Relaxed structures from a DFT study of Si substituting for Al at the Σ5 (310)[001] symmetric tilt grain boundary in CsCl-type RhAl

They can include metastable forms and reference structures, such as a clean host or a free molecule. Learned potentials proposed many of the starting structures, and made any amorphous part.

A slab (Al77Rh78Si), relaxed in r2SCAN with the first 24 atoms held:
156
Lattice="8.9356 0 0 0 9.419 0 0 0 38.47" pbc="T T F"
Al 1.491 3.22 15.878
Al 4.47 3.22 15.878
Al 7.448 3.22 15.878
Rh 0.002 1.298 16.538
Rh 2.98 1.298 16.538
Rh 5.959 1.298 16.538
Al 1.491 6.065 16.52
Al 4.47 6.065 16.52
Al 7.448 6.065 16.52
Rh 0.002 4.334 17.822
Rh 2.98 4.334 17.822
Rh 5.959 4.334 17.822
Al 1.491 8.882 17.813
Al 4.47 8.882 17.813
Al 7.448 8.882 17.813
Rh 0.002 1.294 19.109
Rh 2.98 1.294 19.109
Rh 5.959 1.294 19.109
Al 1.491 6.041 19.126
Al 4.47 6.041 19.126
Al 7.448 6.041 19.126
Al 1.491 3.213 19.758
Al 4.47 3.213 19.758
Al 7.448 3.213 19.758
Al 1.508 3.186 6.51
Al 4.453 3.186 6.51
Si 7.448 3.144 6.646
Rh 2.98 1.369 7.34
Rh 5.983 1.4 7.339
Rh 8.913 1.4 7.339
Al 1.488 8.878 8.103
Al 4.471 8.878 8.103
Al 7.448 8.876 8.096
Rh 2.981 4.241 8.198
Rh 5.983 4.233 8.18
Rh 8.914 4.233 8.18
Al 1.491 2.375 9.123
Al 4.469 2.375 9.123
Rh 0 7.107 9.136
Rh 2.979 7.112 9.132
Rh 5.959 7.107 9.135
Al 7.448 2.364 9.165
Al 1.493 5.233 9.986
Al 4.468 5.233 9.986
Al 7.448 5.234 9.992
Rh 0.004 0.481 10.08
Rh 2.98 0.485 10.084
Rh 5.955 0.481 10.08
Al 1.493 7.979 10.946
Al 4.467 7.979 10.946
Al 7.448 7.981 10.946
Rh 0.005 3.316 11.008
Rh 2.98 3.311 11.007
Rh 5.956 3.316 11.008
Al 1.49 1.411 11.938
Al 4.469 1.411 11.938
Al 7.448 1.41 11.941
Rh 0.002 6.095 11.981
Rh 2.98 6.094 11.981
Rh 5.958 6.095 11.981
Al 1.493 4.204 12.876
Al 4.467 4.204 12.876
Al 7.448 4.204 12.876
Rh 0.002 8.923 12.858
Rh 2.98 8.923 12.859
Rh 5.958 8.923 12.858
Rh 0.001 2.343 13.818
Rh 2.98 2.343 13.818
Rh 5.958 2.343 13.818
Al 1.491 7.048 13.835
Al 4.469 7.048 13.835
Al 7.448 7.049 13.835
Al 1.491 0.436 14.751
Al 4.47 0.436 14.751
Al 7.448 0.436 14.751
Rh 0.002 5.09 14.784
Rh 2.98 5.09 14.786
Rh 5.958 5.09 14.783
Rh 0.002 7.951 15.735
Rh 2.981 7.951 15.735
Rh 5.959 7.951 15.735
Rh 0.001 7.935 19.903
Rh 2.979 7.935 19.903
Rh 5.958 7.935 19.903
Al 1.491 0.422 20.874
Al 4.469 0.422 20.874
Al 7.448 0.422 20.874
Rh 0.001 5.08 20.887
Rh 2.98 5.08 20.887
Rh 5.958 5.08 20.887
Rh 0.001 2.324 21.838
Rh 2.98 2.324 21.838
Rh 5.958 2.324 21.838
Al 1.491 7.029 21.795
Al 4.469 7.029 21.796
Al 7.448 7.029 21.795
Al 1.491 4.176 22.773
Al 4.469 4.176 22.773
Al 7.448 4.176 22.773
Rh 0.002 8.911 22.782
Rh 2.98 8.911 22.782
Rh 5.959 8.911 22.782
Al 1.491 1.392 23.691
Al 4.469 1.392 23.691
Al 7.448 1.392 23.691
Rh 0.002 6.087 23.699
Rh 2.98 6.087 23.699
Rh 5.959 6.087 23.699
Al 4.469 7.979 24.65
Al 7.448 7.979 24.65
Rh 0.002 3.264 24.663
Rh 2.98 3.263 24.663
Rh 5.959 3.264 24.663
Al 1.491 7.979 24.65
Rh 0.001 0.461 25.597
Rh 2.98 0.461 25.597
Rh 5.958 0.461 25.597
Al 1.49 5.155 25.599
Al 4.469 5.155 25.599
Al 7.448 5.155 25.599
Rh 0.001 7.051 26.52
Rh 2.979 7.051 26.52
Rh 5.958 7.051 26.52
Al 1.49 2.332 26.577
Al 4.469 2.332 26.577
Al 7.448 2.332 26.577
Rh 0.001 4.207 27.453
Rh 2.98 4.207 27.453
Rh 5.958 4.207 27.453
Al 1.49 8.972 27.482
Al 4.469 8.972 27.482
Al 7.447 8.972 27.482
Al 1.49 6.107 28.412
Al 4.468 6.107 28.412
Al 7.447 6.107 28.412
Rh 0.002 1.451 28.514
Rh 2.98 1.451 28.514
Rh 5.959 1.451 28.514
Rh 0.001 8.021 29.276
Rh 2.98 8.021 29.276
Rh 5.958 8.021 29.276
Al 1.49 3.331 29.485
Al 4.469 3.331 29.485
Al 7.447 3.331 29.485
Rh 0.001 5.224 30.194
Rh 2.979 5.224 30.194
Rh 5.958 5.224 30.194
Al 1.49 0.415 30.346
Al 4.469 0.415 30.346
Al 7.448 0.415 30.345
Al 1.49 6.964 31.219
Al 4.469 6.964 31.219
Al 7.447 6.964 31.219
Rh 0.001 8.77 31.984
Rh 2.98 8.77 31.984
Rh 5.958 8.77 31.984

A slab (Al77Rh78Si), relaxed in r2SCAN with the first 24 atoms held:
156
Lattice="8.9356 0 0 0 9.419 0 0 0 38.47" pbc="T T F"
Al 1.491 3.22 15.878
Al 4.47 3.22 15.878
Al 7.448 3.22 15.878
Rh 0.002 1.298 16.538
Rh 2.98 1.298 16.538
Rh 5.959 1.298 16.538
Al 1.491 6.065 16.52
Al 4.47 6.065 16.52
Al 7.448 6.065 16.52
Rh 0.002 4.334 17.822
Rh 2.98 4.334 17.822
Rh 5.959 4.334 17.822
Al 1.491 8.882 17.813
Al 4.47 8.882 17.813
Al 7.448 8.882 17.813
Rh 0.002 1.294 19.109
Rh 2.98 1.294 19.109
Rh 5.959 1.294 19.109
Al 1.491 6.041 19.126
Al 4.47 6.041 19.126
Al 7.448 6.041 19.126
Al 1.491 3.213 19.758
Al 4.47 3.213 19.758
Al 7.448 3.213 19.758
Al 1.491 3.158 6.5
Al 4.456 3.151 6.507
Al 7.463 3.151 6.508
Rh 5.959 1.362 7.34
Rh 0.044 1.317 7.373
Rh 2.938 1.317 7.373
Al 4.492 8.883 8.109
Al 7.425 8.883 8.109
Rh 0.004 4.218 8.189
Rh 2.979 4.218 8.189
Rh 5.959 4.22 8.19
Si 1.491 8.929 8.207
Al 1.491 2.395 9.142
Al 4.467 2.366 9.122
Al 7.45 2.365 9.122
Rh 5.958 7.109 9.132
Rh 0.04 7.161 9.107
Rh 2.94 7.161 9.107
Al 1.491 5.233 9.968
Al 4.46 5.232 9.961
Al 7.457 5.232 9.961
Rh 0.014 0.476 10.089
Rh 2.967 0.476 10.089
Rh 5.958 0.482 10.094
Al 4.465 7.977 10.943
Al 7.452 7.977 10.943
Rh -0.001 3.311 11.01
Rh 2.983 3.311 11.01
Rh 5.959 3.312 11.004
Al 1.491 7.977 10.98
Al 1.49 1.417 11.949
Al 4.472 1.417 11.946
Al 7.445 1.417 11.946
Rh 0 6.095 11.966
Rh 2.981 6.094 11.966
Rh 5.958 6.095 11.969
Al 1.491 4.204 12.872
Al 4.473 4.204 12.871
Al 7.445 4.204 12.871
Rh 2.982 8.924 12.862
Rh 5.958 8.92 12.858
Rh 8.934 8.924 12.862
Rh 0.001 2.344 13.821
Rh 2.98 2.344 13.821
Rh 5.958 2.344 13.821
Al 1.491 7.045 13.833
Al 4.47 7.045 13.831
Al 7.447 7.045 13.831
Al 1.491 0.435 14.753
Al 4.471 0.435 14.753
Al 7.446 0.436 14.753
Rh 0.001 5.091 14.779
Rh 2.98 5.091 14.78
Rh 5.959 5.091 14.781
Rh 0.002 7.95 15.733
Rh 2.981 7.95 15.734
Rh 5.959 7.95 15.734
Rh 0.001 7.935 19.903
Rh 2.979 7.935 19.903
Rh 5.958 7.935 19.904
Al 1.491 0.422 20.874
Al 4.469 0.422 20.874
Al 7.448 0.422 20.874
Rh 0.001 5.08 20.887
Rh 2.98 5.08 20.887
Rh 5.958 5.08 20.887
Rh 0.001 2.324 21.838
Rh 2.98 2.324 21.838
Rh 5.958 2.324 21.838
Al 1.491 7.029 21.795
Al 4.469 7.029 21.795
Al 7.448 7.029 21.796
Al 1.491 4.176 22.773
Al 4.469 4.176 22.773
Al 7.448 4.176 22.773
Rh 0.002 8.911 22.782
Rh 2.98 8.911 22.782
Rh 5.958 8.911 22.782
Al 1.49 1.392 23.691
Al 4.469 1.392 23.691
Al 7.447 1.392 23.691
Rh 0.002 6.087 23.699
Rh 2.98 6.087 23.699
Rh 5.959 6.087 23.699
Al 1.491 7.979 24.65
Al 4.469 7.979 24.65
Al 7.448 7.979 24.65
Rh 0.002 3.264 24.663
Rh 2.98 3.264 24.663
Rh 5.959 3.264 24.663
Rh 0.001 0.462 25.597
Rh 2.98 0.462 25.597
Rh 5.958 0.462 25.597
Al 1.49 5.155 25.599
Al 4.469 5.155 25.599
Al 7.447 5.155 25.599
Rh 0.001 7.052 26.52
Rh 2.979 7.052 26.52
Rh 5.958 7.052 26.52
Al 1.49 2.333 26.577
Al 4.469 2.333 26.577
Al 7.447 2.333 26.577
Rh 0.001 4.207 27.453
Rh 2.98 4.207 27.453
Rh 5.958 4.207 27.453
Al 1.49 8.972 27.482
Al 4.469 8.972 27.482
Al 7.447 8.972 27.482
Al 1.49 6.107 28.412
Al 4.468 6.107 28.412
Al 7.447 6.107 28.412
Rh 0.002 1.451 28.514
Rh 2.98 1.451 28.514
Rh 5.959 1.451 28.514
Rh 0.001 8.022 29.276
Rh 2.979 8.022 29.276
Rh 5.958 8.022 29.276
Al 1.49 3.332 29.485
Al 4.469 3.332 29.485
Al 7.447 3.332 29.485
Rh 0 5.225 30.194
Rh 2.979 5.225 30.194
Rh 5.957 5.225 30.194
Al 1.49 0.415 30.345
Al 4.469 0.415 30.345
Al 7.447 0.415 30.345
Al 1.49 6.965 31.219
Al 4.468 6.965 31.219
Al 7.447 6.965 31.219
Rh 0.001 8.77 31.984
Rh 2.979 8.771 31.984
Rh 5.958 8.771 31.984

A slab (Al77Rh78Si), relaxed in r2SCAN with the first 24 atoms held:
156
Lattice="8.9356 0 0 0 9.419 0 0 0 38.47" pbc="T T F"
Al 1.491 3.22 15.878
Al 4.47 3.22 15.878
Al 7.448 3.22 15.878
Rh 0.002 1.298 16.538
Rh 2.98 1.298 16.538
Rh 5.959 1.298 16.538
Al 1.491 6.065 16.52
Al 4.47 6.065 16.52
Al 7.448 6.065 16.52
Rh 0.002 4.334 17.822
Rh 2.98 4.334 17.822
Rh 5.959 4.334 17.822
Al 1.491 8.882 17.813
Al 4.47 8.882 17.813
Al 7.448 8.882 17.813
Rh 0.002 1.294 19.109
Rh 2.98 1.294 19.109
Rh 5.959 1.294 19.109
Al 1.491 6.041 19.126
Al 4.47 6.041 19.126
Al 7.448 6.041 19.126
Al 1.491 3.213 19.758
Al 4.47 3.213 19.758
Al 7.448 3.213 19.758
Al 1.491 3.2 6.482
Al 4.454 3.187 6.517
Al 7.464 3.187 6.517
Rh 5.959 1.38 7.338
Rh 0.036 1.403 7.395
Rh 2.946 1.403 7.395
Al 1.49 8.847 8.061
Al 4.461 8.898 8.105
Al 7.456 8.898 8.105
Rh 0.031 4.199 8.235
Rh 2.951 4.199 8.235
Rh 5.959 4.243 8.195
Si 1.49 2.386 9.11
Al 4.5 2.377 9.131
Al 7.417 2.377 9.131
Rh -0.001 7.125 9.139
Rh 2.98 7.126 9.139
Rh 5.957 7.125 9.135
Al 4.468 5.237 9.977
Al 7.449 5.237 9.977
Al 1.491 5.265 9.995
Rh 0.029 0.519 10.081
Rh 2.951 0.519 10.081
Rh 5.958 0.487 10.089
Al 1.49 7.991 10.947
Al 4.465 7.99 10.946
Al 7.451 7.99 10.946
Rh 0.029 3.296 10.985
Rh 2.953 3.296 10.985
Rh 5.959 3.318 11.014
Al 4.466 1.414 11.938
Al 7.45 1.414 11.938
Al 1.49 1.406 11.967
Rh 0 6.092 11.978
Rh 2.981 6.092 11.978
Rh 5.958 6.097 11.976
Al 1.491 4.204 12.873
Al 4.465 4.204 12.869
Al 7.452 4.204 12.869
Rh 0 8.922 12.858
Rh 2.981 8.922 12.858
Rh 5.958 8.924 12.859
Rh 0 2.346 13.817
Rh 2.981 2.346 13.817
Rh 5.958 2.345 13.817
Al 1.491 7.046 13.835
Al 4.471 7.047 13.835
Al 7.446 7.047 13.835
Al 1.491 0.435 14.755
Al 4.47 0.437 14.752
Al 7.447 0.437 14.752
Rh 0.001 5.09 14.782
Rh 2.98 5.09 14.783
Rh 5.959 5.09 14.781
Rh 0.002 7.95 15.734
Rh 2.981 7.95 15.734
Rh 5.959 7.951 15.735
Rh 0.001 7.935 19.903
Rh 2.979 7.935 19.902
Rh 5.958 7.935 19.903
Al 1.49 0.422 20.874
Al 4.469 0.422 20.874
Al 7.448 0.422 20.874
Rh 0.001 5.08 20.887
Rh 2.98 5.08 20.887
Rh 5.958 5.08 20.887
Rh 0.001 2.324 21.838
Rh 2.979 2.324 21.838
Rh 5.958 2.324 21.838
Al 1.49 7.029 21.795
Al 4.469 7.029 21.795
Al 7.447 7.029 21.795
Al 1.49 4.176 22.772
Al 4.469 4.176 22.773
Al 7.448 4.176 22.773
Rh 0.001 8.911 22.781
Rh 2.98 8.911 22.781
Rh 5.958 8.911 22.781
Al 1.49 1.392 23.691
Al 4.469 1.392 23.691
Al 7.447 1.392 23.691
Rh 0.001 6.087 23.699
Rh 2.98 6.087 23.699
Rh 5.958 6.087 23.698
Al 1.49 7.979 24.65
Al 4.469 7.979 24.65
Al 7.447 7.979 24.65
Rh 0.001 3.264 24.663
Rh 2.98 3.264 24.662
Rh 5.958 3.264 24.663
Rh 0.001 0.462 25.596
Rh 2.979 0.462 25.596
Rh 5.958 0.462 25.596
Al 1.49 5.155 25.599
Al 4.469 5.155 25.599
Al 7.447 5.155 25.599
Rh 0 7.052 26.519
Rh 2.979 7.052 26.519
Rh 5.957 7.052 26.519
Al 1.49 2.333 26.577
Al 4.468 2.333 26.577
Al 7.447 2.333 26.577
Rh 0.001 4.207 27.452
Rh 2.979 4.207 27.452
Rh 5.958 4.207 27.452
Al 1.49 8.972 27.482
Al 4.468 8.972 27.482
Al 7.447 8.972 27.482
Al 1.489 6.107 28.412
Al 4.468 6.107 28.412
Al 7.447 6.107 28.412
Rh 0.001 1.452 28.513
Rh 2.979 1.452 28.513
Rh 5.958 1.452 28.513
Rh 0 8.022 29.275
Rh 2.979 8.022 29.275
Rh 5.957 8.022 29.275
Al 1.49 3.332 29.484
Al 4.468 3.332 29.484
Al 7.447 3.332 29.484
Rh 0 5.225 30.194
Rh 2.978 5.225 30.194
Rh 5.957 5.225 30.194
Al 1.49 0.415 30.345
Al 4.468 0.415 30.345
Al 7.447 0.415 30.345
Al 1.489 6.965 31.218
Al 4.468 6.965 31.218
Al 7.446 6.965 31.218
Rh 0 8.771 31.983
Rh 2.979 8.771 31.983
Rh 5.957 8.771 31.983

A slab (Al77Rh78Si), relaxed in r2SCAN with the first 24 atoms held:
156
Lattice="8.9356 0 0 0 9.419 0 0 0 38.47" pbc="T T F"
Al 1.491 3.22 15.878
Al 4.47 3.22 15.878
Al 7.448 3.22 15.878
Rh 0.002 1.298 16.538
Rh 2.98 1.298 16.538
Rh 5.959 1.298 16.538
Al 1.491 6.065 16.52
Al 4.47 6.065 16.52
Al 7.448 6.065 16.52
Rh 0.002 4.334 17.822
Rh 2.98 4.334 17.822
Rh 5.959 4.334 17.822
Al 1.491 8.882 17.813
Al 4.47 8.882 17.813
Al 7.448 8.882 17.813
Rh 0.002 1.294 19.109
Rh 2.98 1.294 19.109
Rh 5.959 1.294 19.109
Al 1.491 6.041 19.126
Al 4.47 6.041 19.126
Al 7.448 6.041 19.126
Al 1.491 3.213 19.758
Al 4.47 3.213 19.758
Al 7.448 3.213 19.758
Al 1.491 3.186 6.507
Al 4.47 3.186 6.507
Al 7.448 3.186 6.507
Rh 0.002 1.376 7.342
Rh 2.98 1.376 7.342
Rh 5.959 1.376 7.342
Al 1.491 8.891 8.114
Al 4.469 8.892 8.114
Al 7.448 8.892 8.114
Rh 0.002 4.239 8.2
Rh 2.981 4.239 8.2
Rh 5.959 4.239 8.2
Al 1.491 2.375 9.122
Al 4.469 2.375 9.122
Al 7.448 2.375 9.122
Rh 0.001 7.112 9.134
Rh 2.979 7.112 9.134
Rh 5.958 7.112 9.134
Al 1.491 5.229 9.983
Al 4.469 5.229 9.983
Al 7.448 5.229 9.983
Rh 0.001 0.485 10.089
Rh 2.98 0.485 10.089
Rh 5.958 0.485 10.089
Al 1.49 7.983 10.946
Al 4.469 7.983 10.946
Al 7.447 7.983 10.946
Rh 0.002 3.312 11.01
Rh 2.98 3.312 11.01
Rh 5.959 3.312 11.01
Al 1.49 1.414 11.94
Al 4.469 1.414 11.94
Al 7.448 1.414 11.94
Rh 0.001 6.097 11.978
Rh 2.98 6.097 11.978
Rh 5.958 6.097 11.978
Al 1.491 4.205 12.873
Al 4.469 4.205 12.873
Al 7.448 4.205 12.873
Rh 0.001 8.923 12.862
Rh 2.98 8.923 12.862
Rh 5.958 8.923 12.862
Rh 0.001 2.345 13.82
Rh 2.98 2.345 13.82
Rh 5.958 2.345 13.82
Al 1.491 7.048 13.834
Al 4.469 7.048 13.834
Al 7.448 7.048 13.834
Al 1.491 0.437 14.751
Al 4.469 0.437 14.751
Al 7.448 0.437 14.751
Rh 0.001 5.091 14.783
Rh 2.98 5.091 14.783
Rh 5.959 5.091 14.783
Rh 0.002 7.951 15.736
Rh 2.981 7.951 15.736
Rh 5.959 7.951 15.736
Rh 0.001 7.935 19.903
Rh 2.979 7.935 19.902
Rh 5.958 7.935 19.904
Al 1.491 0.422 20.874
Al 4.469 0.422 20.874
Al 7.448 0.422 20.874
Rh 0.001 5.08 20.888
Rh 2.98 5.08 20.887
Rh 5.958 5.08 20.888
Rh 0.001 2.325 21.839
Rh 2.979 2.325 21.839
Rh 5.958 2.325 21.838
Al 1.491 7.029 21.795
Al 4.469 7.029 21.796
Al 7.448 7.029 21.796
Al 1.491 4.177 22.773
Al 4.47 4.177 22.773
Al 7.447 4.177 22.774
Rh 0.002 8.911 22.782
Rh 2.98 8.911 22.782
Rh 5.958 8.912 22.782
Al 1.49 1.393 23.69
Al 4.47 1.394 23.689
Al 7.447 1.394 23.689
Rh 0.001 6.087 23.701
Rh 2.98 6.087 23.701
Rh 5.959 6.088 23.7
Al 1.491 7.977 24.648
Al 4.47 7.98 24.649
Al 7.447 7.98 24.649
Rh 0.002 3.264 24.665
Rh 2.979 3.264 24.665
Rh 5.959 3.265 24.664
Rh 0.001 0.465 25.599
Rh 2.98 0.465 25.599
Rh 5.958 0.465 25.597
Al 1.491 5.154 25.601
Al 4.469 5.154 25.601
Al 7.448 5.154 25.601
Rh -0.001 7.05 26.522
Rh 2.981 7.05 26.521
Rh 5.958 7.053 26.52
Al 1.491 2.334 26.582
Al 4.463 2.336 26.579
Al 7.454 2.336 26.579
Rh 0.003 4.202 27.461
Rh 2.978 4.203 27.461
Rh 5.958 4.21 27.456
Al 1.49 8.967 27.454
Al 4.47 8.979 27.478
Al 7.446 8.979 27.478
Al 1.49 6.11 28.414
Al 4.473 6.107 28.414
Al 7.443 6.107 28.414
Rh 5.958 1.466 28.502
Rh 0.03 1.449 28.558
Rh 2.952 1.449 28.559
Rh 0.013 8.045 29.267
Rh 2.969 8.046 29.267
Rh 5.958 8.027 29.269
Al 1.49 3.35 29.521
Al 4.474 3.351 29.494
Al 7.442 3.351 29.494
Rh 0 5.244 30.198
Rh 2.98 5.245 30.198
Rh 5.958 5.252 30.209
Si 1.49 0.344 30.272
Al 4.51 0.442 30.333
Al 7.407 0.442 30.333
Al 1.49 6.955 31.246
Al 4.449 6.999 31.234
Al 7.467 6.999 31.234
Rh 0.049 8.871 31.914
Rh 2.932 8.871 31.914
Rh 5.959 8.789 31.985
